Relaxed structures: Pm-3m BaZrO3(100) on P42/mnm NiF2(100)

3 cells of BaZrO3(100) on 4 of NiF2(100), with [011] along [001]; the film is strained by +3.8% and +3.1% in the plane and −1.4% along its normal. The learned potential PET-MAD placed the film on the substrate, for up to three pairs of terminations. DFT then relaxed up to 6 Å on each side of the interface, with the rest of the substrate held and the rest of the film rigid, and the same atoms of each slab alone.

The interface (15 Ba, 64 F, 32 Ni, 45 O and 15 Zr atoms), relaxed in r2SCAN+rVV10:
171
Lattice="-6.1155 0 0 -3.0578 -9.2369 0 0 0 51.84" pbc="T T F"
F -6.116 -7.576 6.741
F -3.059 -7.576 6.741
F -6.116 -2.957 6.741
F -3.059 -2.957 6.741
Ni -7.645 -6.989 7.718
Ni -4.587 -6.989 7.718
Ni -4.587 -2.37 7.718
Ni -1.53 -2.37 7.718
F -6.116 -5.92 8.569
F -3.059 -5.92 8.569
F -6.116 -1.302 8.569
F -3.059 -1.302 8.569
F -7.646 -8.293 9.159
F -4.588 -8.293 9.159
F -4.588 -3.675 9.159
F -1.53 -3.675 9.159
Ni -6.117 -9.235 10.039
Ni -3.059 -9.235 10.039
Ni -6.117 -4.617 10.039
Ni -3.059 -4.617 10.039
F -7.645 -5.542 10.925
F -4.587 -5.542 10.925
F -4.588 -0.923 10.925
F -1.53 -0.923 10.925
F -6.115 -7.843 11.434
F -3.057 -7.843 11.434
F -6.115 -3.224 11.434
F -3.058 -3.224 11.434
Ni -7.644 -6.928 12.327
Ni -4.587 -6.928 12.327
Ni -4.587 -2.309 12.327
Ni -1.529 -2.309 12.327
F -6.115 -6.017 13.238
F -3.058 -6.017 13.238
F -6.115 -1.398 13.238
F -3.058 -1.398 13.238
F -7.644 -8.326 13.725
F -4.587 -8.326 13.725
F -4.587 -3.707 13.725
F -1.529 -3.707 13.725
Ni -6.115 -4.618 14.636
Ni -3.058 -4.618 14.636
Ni -3.058 0 14.636
Ni 0 0 14.636
F -7.644 -5.529 15.547
F -4.587 -5.529 15.547
F -4.587 -0.911 15.547
F -1.529 -0.911 15.547
F -6.115 -7.839 16.034
F -3.058 -7.839 16.034
F -6.115 -3.22 16.034
F -3.058 -3.22 16.034
Ni -7.644 -6.928 16.945
Ni -4.587 -6.928 16.945
Ni -4.587 -2.309 16.945
Ni -1.529 -2.309 16.945
F -6.115 -6.017 17.856
F -3.058 -6.017 17.856
F -6.115 -1.398 17.856
F -3.058 -1.398 17.856
F -7.644 -8.326 18.343
F -4.587 -8.326 18.343
F -4.587 -3.707 18.343
F -1.529 -3.707 18.343
Ni -6.115 -4.618 19.255
Ni -3.058 -4.618 19.255
Ni -3.058 0 19.255
Ni 0 0 19.255
F -4.587 -5.564 20.072
F -7.645 -5.546 20.077
F -4.586 -0.965 20.172
F -1.529 -0.966 20.169
F -6.111 -7.838 20.689
F -3.051 -7.842 20.692
F -6.11 -3.292 20.766
F -3.077 -3.296 20.77
Ni -7.642 -6.813 21.539
Ni -4.583 -6.82 21.557
Ni -1.534 -2.375 21.65
Ni -4.593 -2.341 21.654
F -6.121 -5.787 22.31
F -3.058 -5.789 22.315
F -6.135 -1.331 22.442
F -3.041 -1.336 22.446
F -7.601 -8.2 22.971
F -4.552 -8.201 22.972
F -1.547 -3.566 23.295
F -4.619 -3.473 23.357
Ni -9.096 -9.155 23.754
Ni -6.101 -9.158 23.762
Ni -6.105 -4.68 24.089
Ni -3.138 -4.682 24.104
F -7.689 -5.953 24.402
F -4.627 -5.879 24.464
F -4.532 -0.877 24.647
F -1.479 -0.624 24.708
O -3.16 -4.061 26.04
O -6.199 -4.316 26.15
O -2.927 -7.421 26.547
Zr -7.39 -6 26.477
Zr -4.378 -2.491 26.486
O -6.014 -7.42 26.593
Zr -4.371 -8.901 26.692
O -6.027 -1.151 26.901
O -2.947 -1.155 26.911
Ba -4.377 -5.742 28.366
O -4.479 -2.958 28.446
Ba -1.356 -2.826 28.398
O -7.596 -5.667 28.46
Ba -7.476 -8.857 28.6
O -4.486 -8.644 28.615
Zr -4.433 -8.875 30.621
O -6.016 -7.293 30.627
O -2.912 -7.307 30.634
Zr -7.497 -5.788 30.607
O -5.998 -4.233 30.617
O -2.942 -4.235 30.632
Zr -4.439 -2.744 30.575
O -5.983 -1.154 30.555
O -2.941 -1.166 30.558
Ba -7.517 -8.853 32.646
O -4.46 -8.853 32.646
O -7.517 -5.774 32.646
Ba -4.46 -5.774 32.646
O -4.46 -2.695 32.646
Ba -1.402 -2.695 32.646
Zr -4.46 -8.853 34.715
O -5.989 -7.314 34.715
O -2.931 -7.314 34.715
Zr -7.517 -5.774 34.715
O -5.989 -4.235 34.715
O -2.931 -4.235 34.715
Zr -4.46 -2.695 34.715
O -5.989 -1.156 34.715
O -2.931 -1.156 34.715
Ba -7.517 -8.853 36.783
O -4.46 -8.853 36.783
O -7.517 -5.774 36.783
Ba -4.46 -5.774 36.783
O -4.46 -2.695 36.783
Ba -1.402 -2.695 36.783
Zr -4.46 -8.853 38.852
O -5.989 -7.314 38.852
O -2.931 -7.314 38.852
Zr -7.517 -5.774 38.852
O -5.989 -4.235 38.852
O -2.931 -4.235 38.852
Zr -4.46 -2.695 38.852
O -5.989 -1.156 38.852
O -2.931 -1.156 38.852
O -4.465 -8.859 40.904
Ba -7.509 -8.849 40.867
O -7.523 -5.78 40.904
Ba -4.451 -5.77 40.867
O -4.465 -2.701 40.904
Ba -1.393 -2.691 40.867
Zr -4.45 -8.848 43.04
O -5.989 -7.315 43.005
O -2.931 -7.317 43.005
Zr -7.508 -5.769 43.04
O -5.989 -4.238 43.005
O -2.932 -4.236 43.005
Zr -4.45 -2.69 43.04
O -5.989 -1.157 43.005
O -2.931 -1.159 43.005
Ba -7.495 -8.839 44.825
Ba -4.438 -5.76 44.825
Ba -1.38 -2.681 44.825
O -4.481 -8.87 45.039
O -7.539 -5.791 45.039
O -4.481 -2.712 45.039

The strained slab of Pm-3m BaZrO3(100) alone (15 Ba, 45 O and 15 Zr atoms), relaxed in r2SCAN+rVV10:
75
Lattice="-6.1155 0 0 -3.0578 -9.2369 0 0 0 32" pbc="T T F"
Zr -4.466 -8.743 6.773
O -5.963 -7.33 6.759
O -2.949 -7.327 6.759
Zr -7.522 -5.663 6.773
O -2.904 -4.252 6.761
O -6.005 -4.247 6.76
Zr -4.465 -2.587 6.774
O -5.961 -1.174 6.762
O -2.948 -1.168 6.756
Ba -7.523 -8.776 8.603
Ba -4.463 -5.699 8.614
Ba -1.405 -2.619 8.611
O -4.455 -8.856 8.715
O -7.51 -5.783 8.714
O -4.448 -2.7 8.716
Zr -4.471 -8.803 10.812
O -5.983 -7.293 10.805
O -2.931 -7.292 10.803
Zr -7.528 -5.725 10.812
O -5.989 -4.213 10.802
O -2.928 -4.218 10.803
Zr -4.471 -2.644 10.812
O -5.991 -1.141 10.803
O -2.934 -1.131 10.805
Ba -7.518 -8.822 12.85
O -4.46 -8.822 12.85
O -7.518 -5.743 12.85
Ba -4.46 -5.743 12.85
O -4.46 -2.664 12.85
Ba -1.402 -2.664 12.85
Zr -4.46 -8.822 14.919
O -5.989 -7.282 14.919
O -2.931 -7.282 14.919
Zr -7.518 -5.743 14.919
O -5.989 -4.203 14.919
O -2.931 -4.203 14.919
Zr -4.46 -2.664 14.919
O -5.989 -1.124 14.919
O -2.931 -1.124 14.919
Ba -7.518 -8.822 16.988
O -4.46 -8.822 16.988
O -7.518 -5.743 16.988
Ba -4.46 -5.743 16.988
O -4.46 -2.664 16.988
Ba -1.402 -2.664 16.988
Zr -4.46 -8.822 19.056
O -5.989 -7.282 19.056
O -2.931 -7.282 19.056
Zr -7.518 -5.743 19.056
O -5.989 -4.203 19.056
O -2.931 -4.203 19.056
Zr -4.46 -2.664 19.056
O -5.989 -1.124 19.056
O -2.931 -1.124 19.056
Ba -7.509 -8.817 21.072
O -4.466 -8.828 21.108
O -7.523 -5.749 21.108
Ba -4.452 -5.738 21.072
O -4.466 -2.67 21.108
Ba -1.394 -2.659 21.072
Zr -4.451 -8.816 23.244
O -5.99 -7.283 23.209
O -2.931 -7.285 23.21
Zr -7.508 -5.737 23.244
O -5.989 -4.206 23.21
O -2.932 -4.204 23.209
Zr -4.451 -2.658 23.244
O -5.99 -1.125 23.209
O -2.931 -1.127 23.21
Ba -7.496 -8.808 25.03
Ba -4.438 -5.729 25.03
Ba -1.38 -2.65 25.03
O -4.482 -8.839 25.244
O -7.539 -5.76 25.244
O -4.482 -2.681 25.244

The interface (15 Ba, 64 F, 32 Ni, 45 O and 15 Zr atoms), relaxed in r2SCAN+rVV10:
171
Lattice="-6.1155 0 0 -3.0578 -9.2369 0 0 0 51.2" pbc="T T F"
F -6.116 -7.576 6.547
F -3.059 -7.576 6.547
F -6.116 -2.957 6.547
F -3.059 -2.957 6.547
Ni -7.645 -6.989 7.523
Ni -4.587 -6.989 7.523
Ni -4.587 -2.37 7.523
Ni -1.53 -2.37 7.523
F -6.116 -5.92 8.374
F -3.059 -5.92 8.374
F -6.116 -1.302 8.374
F -3.059 -1.302 8.374
F -7.646 -8.293 8.964
F -4.588 -8.293 8.964
F -4.588 -3.675 8.964
F -1.53 -3.675 8.964
Ni -6.117 -9.235 9.845
Ni -3.059 -9.235 9.845
Ni -6.117 -4.617 9.845
Ni -3.059 -4.617 9.845
F -7.645 -5.542 10.73
F -4.587 -5.542 10.73
F -4.588 -0.923 10.73
F -1.53 -0.923 10.73
F -6.115 -7.843 11.239
F -3.057 -7.843 11.239
F -6.115 -3.224 11.239
F -3.058 -3.224 11.239
Ni -7.644 -6.928 12.132
Ni -4.587 -6.928 12.132
Ni -4.587 -2.309 12.132
Ni -1.529 -2.309 12.132
F -6.115 -6.017 13.043
F -3.058 -6.017 13.043
F -6.115 -1.398 13.043
F -3.058 -1.398 13.043
F -7.644 -8.326 13.531
F -4.587 -8.326 13.531
F -4.587 -3.707 13.531
F -1.529 -3.707 13.531
Ni -6.115 -4.618 14.442
Ni -3.058 -4.618 14.442
Ni -3.058 0 14.442
Ni 0 0 14.442
F -7.644 -5.529 15.353
F -4.587 -5.529 15.353
F -4.587 -0.911 15.353
F -1.529 -0.911 15.353
F -6.115 -7.839 15.84
F -3.058 -7.839 15.84
F -6.115 -3.22 15.84
F -3.058 -3.22 15.84
Ni -7.644 -6.928 16.751
Ni -4.587 -6.928 16.751
Ni -4.587 -2.309 16.751
Ni -1.529 -2.309 16.751
F -6.115 -6.017 17.662
F -3.058 -6.017 17.662
F -6.115 -1.398 17.662
F -3.058 -1.398 17.662
F -7.644 -8.326 18.149
F -4.587 -8.326 18.149
F -4.587 -3.707 18.149
F -1.529 -3.707 18.149
Ni -6.115 -4.618 19.06
Ni -3.058 -4.618 19.06
Ni -3.058 0 19.06
Ni 0 0 19.06
F -4.577 -0.952 19.87
F -1.539 -0.952 19.869
F -7.648 -5.571 19.975
F -4.583 -5.573 19.974
F -6.116 -7.908 20.548
F -3.06 -3.272 20.513
F -6.116 -3.226 20.461
F -3.058 -7.916 20.606
Ni -4.565 -2.249 21.317
Ni -1.554 -2.248 21.315
Ni -7.6 -6.932 21.467
Ni -4.632 -6.933 21.468
F -6.117 -1.228 21.995
F -3.059 -1.224 22.197
F -6.116 -5.982 22.327
F -3.059 -6.015 22.298
F -4.606 -3.462 22.84
F -1.523 -3.457 22.836
F -7.593 -8.183 23.112
F -4.634 -8.185 23.111
Ni -3.066 -4.527 23.477
Ni -6.112 -0.052 23.477
Ni -3.056 -0.183 24.062
Ni -6.114 -3.832 24.255
F -4.745 -1.197 24.346
F -1.365 -1.196 24.348
F -7.719 -4.958 24.707
F -4.527 -4.991 24.71
O -6.117 -9.2 26.092
O -6.109 -3.229 26.087
Ba -6.197 -6.54 26.216
O -2.933 -6.909 26.291
Ba -3.065 -3.168 26.362
Ba -6.112 -0.251 26.509
O -7.653 -4.853 28.119
O -4.574 -4.867 28.099
Zr -6.12 -3.364 28.139
Zr -3.075 -6.405 28.162
O -4.556 -1.8 28.171
O -1.539 -1.804 28.169
Zr -3.058 -0.183 28.232
O -7.596 -7.982 28.415
O -4.605 -7.966 28.372
O -6.1 -3.367 30.234
Ba -6.124 -6.405 30.306
O -3.029 -6.381 30.292
Ba -3.049 -3.328 30.309
O -3.028 -0.363 30.284
Ba -6.109 -0.24 30.334
O -7.631 -7.965 32.329
O -4.574 -7.965 32.329
Zr -3.045 -6.425 32.329
O -7.631 -4.886 32.329
O -4.574 -4.886 32.329
Zr -6.103 -3.346 32.329
O -4.574 -1.807 32.329
O -1.516 -1.807 32.329
Zr -3.045 -0.268 32.329
Ba -6.102 -6.425 34.398
O -3.045 -6.425 34.398
O -6.103 -3.346 34.398
Ba -3.045 -3.346 34.398
Ba -6.103 -0.268 34.398
O -3.045 -0.268 34.398
O -7.631 -7.965 36.467
O -4.574 -7.965 36.467
Zr -3.045 -6.425 36.467
O -7.631 -4.886 36.467
O -4.574 -4.886 36.467
Zr -6.103 -3.346 36.467
O -4.574 -1.807 36.467
O -1.516 -1.807 36.467
Zr -3.045 -0.268 36.467
Ba -6.102 -6.425 38.535
O -3.045 -6.425 38.535
O -6.103 -3.346 38.535
Ba -3.045 -3.346 38.535
Ba -6.103 -0.268 38.535
O -3.045 -0.268 38.535
O -7.633 -7.971 40.581
O -4.571 -7.965 40.581
Zr -3.056 -6.427 40.571
O -7.629 -4.886 40.581
O -4.575 -4.892 40.581
Zr -6.113 -3.348 40.571
O -4.571 -1.807 40.581
O -1.517 -1.813 40.581
Zr -3.056 -0.269 40.571
O -3.038 -6.429 42.672
O -6.096 -3.35 42.672
O -3.038 -0.271 42.672
Ba -6.104 -6.423 42.784
Ba -3.046 -3.344 42.784
Ba -6.104 -0.265 42.784
O -7.628 -7.971 44.624
O -4.572 -7.969 44.626
Zr -3.046 -6.423 44.61
O -7.629 -4.89 44.626
O -4.57 -4.892 44.624
Zr -6.103 -3.344 44.61
O -4.572 -1.811 44.626
O -1.512 -1.813 44.624
Zr -3.046 -0.265 44.61

The strained slab of Pm-3m BaZrO3(100) alone (15 Ba, 45 O and 15 Zr atoms), relaxed in r2SCAN+rVV10:
75
Lattice="-6.1155 0 0 -3.0578 -9.2369 0 0 0 32" pbc="T T F"
O -2.841 -6.559 6.779
O -5.934 -3.481 6.78
O -3.29 -0.412 6.782
Ba -6.221 -6.237 6.961
Ba -3.192 -3.172 6.961
Ba -5.976 -0.086 6.953
O -4.585 -7.949 8.728
O -1.51 -1.781 8.735
Zr -3.072 -6.348 8.767
O -7.654 -4.851 8.801
O -4.568 -4.901 8.815
Zr -6.138 -3.261 8.769
Zr -3.035 -0.187 8.767
O -7.612 -7.962 8.873
O -4.593 -1.815 8.877
O -3.035 -6.47 10.878
Ba -6.124 -6.368 10.923
O -6.109 -3.392 10.88
Ba -3.07 -3.294 10.924
O -3.015 -0.31 10.877
Ba -6.086 -0.213 10.926
O -7.632 -7.959 12.933
O -4.574 -7.959 12.933
Zr -3.045 -6.42 12.933
O -7.632 -4.88 12.933
O -4.574 -4.88 12.933
Zr -6.103 -3.341 12.933
O -4.574 -1.801 12.933
O -1.516 -1.801 12.933
Zr -3.045 -0.262 12.933
Ba -6.103 -6.42 15.002
O -3.045 -6.42 15.002
O -6.103 -3.341 15.002
Ba -3.045 -3.341 15.002
Ba -6.103 -0.262 15.002
O -3.045 -0.262 15.002
O -7.632 -7.959 17.071
O -4.574 -7.959 17.071
Zr -3.045 -6.42 17.071
O -7.632 -4.88 17.071
O -4.574 -4.88 17.071
Zr -6.103 -3.341 17.071
O -4.574 -1.801 17.071
O -1.516 -1.801 17.071
Zr -3.045 -0.262 17.071
Ba -6.103 -6.42 19.139
O -3.045 -6.42 19.139
O -6.103 -3.341 19.139
Ba -3.045 -3.341 19.139
Ba -6.103 -0.262 19.139
O -3.045 -0.262 19.139
O -7.633 -7.965 21.185
O -4.572 -7.959 21.185
Zr -3.056 -6.422 21.175
O -7.63 -4.88 21.185
O -4.575 -4.886 21.185
Zr -6.114 -3.343 21.175
O -4.572 -1.801 21.185
O -1.517 -1.807 21.185
Zr -3.056 -0.264 21.175
O -3.039 -6.424 23.276
O -6.096 -3.345 23.276
O -3.039 -0.266 23.276
Ba -6.104 -6.417 23.388
Ba -3.047 -3.338 23.388
Ba -6.104 -0.259 23.388
O -7.628 -7.965 25.228
O -4.572 -7.963 25.23
Zr -3.046 -6.418 25.214
O -7.63 -4.884 25.23
O -4.571 -4.886 25.228
Zr -6.104 -3.339 25.214
O -4.572 -1.805 25.23
O -1.513 -1.807 25.228
Zr -3.046 -0.26 25.214
